Relaxed structures: P-43m Cu3VS4(100) on R-3m RbLaO2(10-14)

2 cells of Cu3VS4(100) on 2 of RbLaO2(10-14), with [011] along [1-210]; the film is strained by +3.0% and −1.5% in the plane and −0.2% along its normal. The learned potential PET-MAD placed the film on the substrate, for up to three pairs of terminations. DFT then relaxed up to 6 Å on each side of the interface, with the rest of the substrate held and the rest of the film rigid, and the same atoms of each slab alone.

The interface (30 Cu, 14 La, 28 O, 14 Rb, 40 S and 10 V atoms), relaxed in r2SCAN+rVV10:
136
Lattice="7.4447 0 0 0 7.7844 0 0 0 57.6" pbc="T T F"
Rb 0.004 4.903 6.567
Rb 3.726 4.903 6.567
O 1.86 7.276 6.769
O 5.582 7.276 6.769
La 3.721 0.943 6.885
La 7.443 0.943 6.885
O 1.861 2.611 7.067
O 5.583 2.611 7.067
O 0.003 1.218 9.209
O 3.725 1.218 9.209
La 1.858 2.841 9.435
La 5.581 2.841 9.435
Rb 1.865 6.656 9.503
Rb 5.587 6.656 9.503
O 0 4.396 9.714
O 3.722 4.396 9.714
O 1.861 2.97 11.927
O 5.583 2.97 11.927
Rb 0 0.664 12.165
Rb 3.722 0.664 12.165
La 0 4.557 12.165
La 3.722 4.557 12.165
O 1.861 6.144 12.403
O 5.583 6.144 12.403
O 0 4.75 14.614
O 3.722 4.75 14.614
Rb 1.861 2.445 14.852
Rb 5.583 2.445 14.852
La 1.861 6.337 14.852
La 5.583 6.337 14.852
O 0 0.139 15.09
O 3.722 0.139 15.09
O 1.861 6.53 17.302
O 5.583 6.53 17.302
La 0 0.332 17.54
La 3.722 0.332 17.54
Rb 0 4.224 17.54
Rb 3.722 4.224 17.54
O 1.861 1.919 17.778
O 5.583 1.919 17.778
O 0.007 0.522 19.998
O 3.715 0.522 19.998
La 1.861 2.083 20.218
Rb 1.861 6.002 20.224
La 5.583 2.076 20.265
Rb 5.583 6.02 20.267
O 3.725 3.695 20.554
O 7.441 3.695 20.554
O 1.861 2.295 22.611
O 5.583 2.329 22.627
La 0.057 3.849 22.888
La 3.664 3.849 22.887
O 1.86 5.325 22.905
O 5.583 5.494 23.014
Rb 0.09 0.064 23.136
Rb 3.635 0.066 23.135
Cu 5.582 5.751 24.817
S 0.058 2.089 25.997
S 3.659 2.089 25.997
S 3.778 5.941 26.072
S 7.385 5.941 26.073
Cu 3.744 0.17 27.248
Cu 7.418 0.17 27.249
V 1.858 2.078 27.237
Cu 3.746 3.973 27.289
Cu 7.416 3.973 27.29
V 5.581 5.967 27.356
S 1.859 0.274 28.52
S 1.858 3.86 28.55
S 5.581 0.007 28.587
S 5.581 4.158 28.617
Cu 1.858 2.059 29.945
Cu 5.581 5.985 29.985
S 0.055 2.071 31.357
S 3.661 2.073 31.358
S 3.777 5.963 31.357
S 7.383 5.965 31.358
Cu 3.718 0.124 32.587
Cu 7.438 0.126 32.592
V 1.858 2.07 32.629
Cu 3.716 4.018 32.592
Cu 7.441 4.016 32.587
V 5.58 5.962 32.629
S 1.857 0.264 33.895
S 1.853 3.878 33.895
S 5.579 4.156 33.895
S 5.576 7.771 33.895
Cu 1.857 2.071 35.291
Cu 5.58 5.963 35.291
S 0.055 2.071 36.691
S 3.661 2.073 36.692
S 3.777 5.963 36.691
S 7.383 5.965 36.692
Cu 3.718 0.124 37.921
Cu 7.438 0.126 37.926
Cu 3.716 4.018 37.926
Cu 7.441 4.016 37.921
V 1.858 2.07 37.963
V 5.58 5.962 37.963
S 1.857 0.264 39.229
S 1.853 3.878 39.229
S 5.579 4.156 39.229
S 5.576 7.771 39.229
Cu 1.857 2.071 40.625
Cu 5.58 5.963 40.625
S 0.055 2.071 42.025
S 3.661 2.073 42.026
S 3.777 5.963 42.025
S 7.383 5.965 42.026
Cu 3.718 0.124 43.255
Cu 7.438 0.126 43.26
V 1.858 2.07 43.296
Cu 3.716 4.018 43.26
Cu 7.441 4.016 43.255
V 5.58 5.962 43.296
S 1.857 0.264 44.563
S 1.853 3.878 44.562
S 5.579 4.156 44.563
S 5.576 7.771 44.562
Cu 1.853 2.073 45.941
Cu 5.581 5.965 45.978
S 0.057 2.068 47.344
S 3.658 2.071 47.34
S 3.78 5.963 47.386
S 7.383 5.96 47.382
Cu 7.412 0.141 48.594
Cu 3.757 0.151 48.592
V 1.859 2.068 48.583
Cu 3.755 3.991 48.596
Cu 7.407 3.994 48.59
V 5.581 5.96 48.689
S 1.861 0.231 49.894
S 1.855 3.909 49.889
S 5.581 4.178 49.92
S 5.58 7.743 49.917
Cu 1.848 2.07 51.057

The strained slab of P-43m Cu3VS4(100) alone (30 Cu, 40 S and 10 V atoms), relaxed in r2SCAN+rVV10:
80
Lattice="7.4447 0 0 0 7.7844 0 0 0 40.32" pbc="T T F"
Cu 5.577 5.945 7.073
S 0.064 2.052 8.218
S 3.644 2.052 8.217
S 3.74 5.944 8.236
S 7.413 5.945 8.236
V 1.855 2.052 9.445
Cu 3.739 0.14 9.457
Cu 7.415 0.14 9.459
Cu 3.739 3.964 9.458
Cu 7.417 3.965 9.458
V 5.577 5.944 9.543
S 1.855 0.246 10.744
S 1.855 3.858 10.745
S 5.578 4.136 10.78
S 5.577 7.752 10.781
Cu 1.858 2.051 12.144
Cu 5.58 5.944 12.173
S 0.055 2.048 13.555
S 3.661 2.05 13.556
S 3.777 5.941 13.555
S 7.383 5.942 13.556
Cu 3.718 0.101 14.785
Cu 7.438 0.103 14.79
V 1.858 2.047 14.827
Cu 3.716 3.995 14.79
Cu 7.441 3.993 14.785
V 5.58 5.939 14.827
S 1.857 0.241 16.093
S 1.853 3.856 16.093
S 5.579 4.133 16.093
S 5.576 7.748 16.093
Cu 1.857 2.048 17.488
Cu 5.58 5.94 17.488
S 0.055 2.048 18.889
S 3.661 2.05 18.89
S 3.777 5.941 18.889
S 7.383 5.942 18.89
Cu 3.718 0.101 20.119
Cu 7.438 0.103 20.124
Cu 3.716 3.995 20.124
Cu 7.441 3.993 20.119
V 1.858 2.047 20.16
V 5.58 5.939 20.16
S 1.857 0.241 21.427
S 1.853 3.856 21.426
S 5.579 4.133 21.427
S 5.576 7.748 21.426
Cu 1.857 2.048 22.822
Cu 5.58 5.94 22.822
S 0.055 2.048 24.223
S 3.661 2.05 24.224
S 3.777 5.941 24.223
S 7.383 5.942 24.224
Cu 3.718 0.101 25.452
Cu 7.438 0.103 25.457
V 1.858 2.047 25.494
Cu 3.716 3.995 25.457
Cu 7.441 3.993 25.452
V 5.58 5.939 25.494
S 1.857 0.241 26.761
S 1.853 3.856 26.76
S 5.579 4.133 26.761
S 5.576 7.748 26.76
Cu 1.853 2.05 28.139
Cu 5.581 5.942 28.176
S 0.057 2.045 29.542
S 3.658 2.049 29.538
S 3.78 5.94 29.584
S 7.383 5.937 29.58
Cu 3.757 0.128 30.789
Cu 7.412 0.118 30.791
V 1.859 2.045 30.781
Cu 3.755 3.969 30.794
Cu 7.407 3.971 30.787
V 5.581 5.938 30.887
S 1.861 0.208 32.092
S 1.855 3.886 32.087
S 5.581 4.155 32.118
S 5.58 7.721 32.115
Cu 1.848 2.048 33.255
